YHfSbO6 (P312)

YHfSbO6 was derived from LaHfSbO6 (P312; itself a constructed crystal) by replacing La by Y.

Method
Our DFT code relaxed the cell in r2SCAN, with our DFT code's soft PAW datasets, plane waves to 500 eV, Gaussian smearing of 0.02 eV. That geometry also served for the hybrid HSE06 (VASP). A copy was also relaxed with PBEsol (our DFT code).

Computing times, on virtual CPUs of a shared AMD EPYC server
Method | k-points | One run
r2SCAN (our DFT code) | 6×6×6 | 51 s on 1 CPU
PBEsol (our DFT code) | 6×6×6 | 23 s on 1 CPU
TASK (VASP) | 6×6×6 | not given
HSE06 (VASP) | 3×3×3 | not given
DD-r2SCANH+SOC (our DFT code) | 3×3×3 | 3.9 min on 2 CPUs
HSE06+BSE (VASP) | 5×5×5 | not given
One run is the wall time to compute the 9-atom cell from scratch, at fixed geometry with those k-points, plus any analysis of its bands, orbitals and charges, which differs between methods. One run of DD-r2SCANH+SOC (our DFT code) leaves out the run for its permittivity. The time of a method with +BSE in its name includes its semilocal bands and screening, but not the run whose gap it borrows.

Spin-orbit coupling is left out of the properties listed below, though the crystal holds Sb.

Structure
The crystal is trigonal (P312). Its primitive cell in extended XYZ format, in Å:
9
Lattice="5.3362 0 0 -2.6681 4.6213 0 0 0 4.8265" pbc="T T T"
O 1.897 0.061 1.324
O 4.335 1.612 1.324
O 1.773 2.948 1.324
O 3.564 2.948 3.503
O 3.439 0.061 3.503
O 1.002 1.612 3.503
Sb 2.668 1.54 2.413
Y 0 0 0
Hf 0 3.081 2.413

Properties
Band gap (eV): r2SCAN gives 4.06, HSE06 gives 5.11, PBEsol gives 3.28
Formation energy (eV/atom): r2SCAN gives −2.950, PBEsol gives −2.750
Volume per atom (Å³): r2SCAN gives 13.22, PBEsol gives 13.15
Mean static permittivity: r2SCAN gives 15.1, PBEsol gives 16.6
Bulk modulus (GPa): PBEsol gives 151
Harmonic-mean electron mass (m_e): r2SCAN gives 0.484, PBEsol gives 0.460

In r2SCAN the gap is indirect; the valence edge is mainly O p. TASK in the program VASP disagrees on the harmonic-mean electron mass, giving 0.642 m_e. The hybrid DD-r2SCANH+SOC in our DFT code disagrees on the band gap, giving 6.40 eV. Excitons were added by the Bethe-Salpeter equation (HSE06+BSE, in VASP), on PBEsol bands moved rigidly to the gap of HSE06. The equation's k-mesh and limited bands can put its refractive index 5% off, or 10% near the absorption edge. HSE06's gap is often 1 to 3 eV too narrow in a wide-gap crystal, and about 1 eV in a thin film, which puts the excitons too low by as much, and an index up to 15% too high. In HSE06+BSE, the mean refractive index at 589 nm is 2.07.

Stability
At 0 K, r2SCAN finds no imaginary vibration at the zone centre.